Relaxed crystal structures

Nb3O6N (Imm2), relaxed in r2SCAN:
{"group": "Imm2", "cell": {"a": 3.863, "b": 3.837, "c": 18.372}, "sites": [["Nb", "2a", 0, 0, 0], ["Nb", "2b", 0, 0.5, 0.6407], ["Nb", "2b", 0, 0.5, 0.851], ["N", "2b", 0, 0.5, 0.5283], ["O", "2b", 0, 0.5, 0.9753], ["O", "2a", 0, 0, 0.1166], ["O", "2a", 0, 0, 0.6525], ["O", "2b", 0, 0.5, 0.7518], ["O", "2a", 0, 0, 0.8862], ["O", "2a", 0, 0, 0.3593]]}

Si3KrO6 (I41/amd), relaxed in r2SCAN:
{"group": "I4_1/amd", "origin": 2, "cell": {"a": 5.272, "c": 22.388}, "sites": [["Si", "4a", 0, 0.75, 0.125], ["Si", "8e", 0, 0.25, 0.2085], ["Kr", "4b", 0, 0.25, 0.375], ["O", "8d", 0, 0, 0.5], ["O", "16h", 0, 0.0029, 0.8324]]}

ArSi3O6 (I41/amd), relaxed in r2SCAN:
{"group": "I4_1/amd", "origin": 2, "cell": {"a": 5.256, "c": 22.309}, "sites": [["Ar", "4a", 0, 0.75, 0.125], ["Si", "4b", 0, 0.25, 0.375], ["Si", "8e", 0, 0.25, 0.0415], ["O", "8c", 0, 0, 0], ["O", "16h", 0, 0.0016, 0.3328]]}

ArSi3O6 (R-3m), relaxed in r2SCAN:
{"group": "R-3m", "cell": {"a": 5.259, "c": 38.371}, "sites": [["Ar", "6c", 0, 0, 0.4446], ["Si", "6c", 0, 0, 0.0418], ["Si", "6c", 0, 0, 0.1805], ["Si", "6c", 0, 0, 0.2641], ["O", "3a", 0, 0, 0], ["O", "6c", 0, 0, 0.2223], ["O", "9d", 0.5, 0, 0.5], ["O", "18h", 0.3334, 0.1667, 0.0555]]}

NeSi3O6 (R-3m), relaxed in r2SCAN:
{"group": "R-3m", "cell": {"a": 5.237, "c": 38.414}, "sites": [["Ne", "6c", 0, 0, 0.4446], ["Si", "6c", 0, 0, 0.0417], ["Si", "6c", 0, 0, 0.1805], ["Si", "6c", 0, 0, 0.2639], ["O", "3a", 0, 0, 0], ["O", "6c", 0, 0, 0.2222], ["O", "9d", 0.5, 0, 0.5], ["O", "18h", 0.3334, 0.1667, 0.0556]]}

Si3KrO6 (R-3m), relaxed in r2SCAN:
{"group": "R-3m", "cell": {"a": 5.276, "c": 38.367}, "sites": [["Kr", "6c", 0, 0, 0.4444], ["Si", "6c", 0, 0, 0.0418], ["Si", "6c", 0, 0, 0.1804], ["Si", "6c", 0, 0, 0.2642], ["O", "3a", 0, 0, 0], ["O", "6c", 0, 0, 0.2223], ["O", "9d", 0.5, 0, 0.5], ["O", "18h", 0.3336, 0.1668, 0.0553]]}
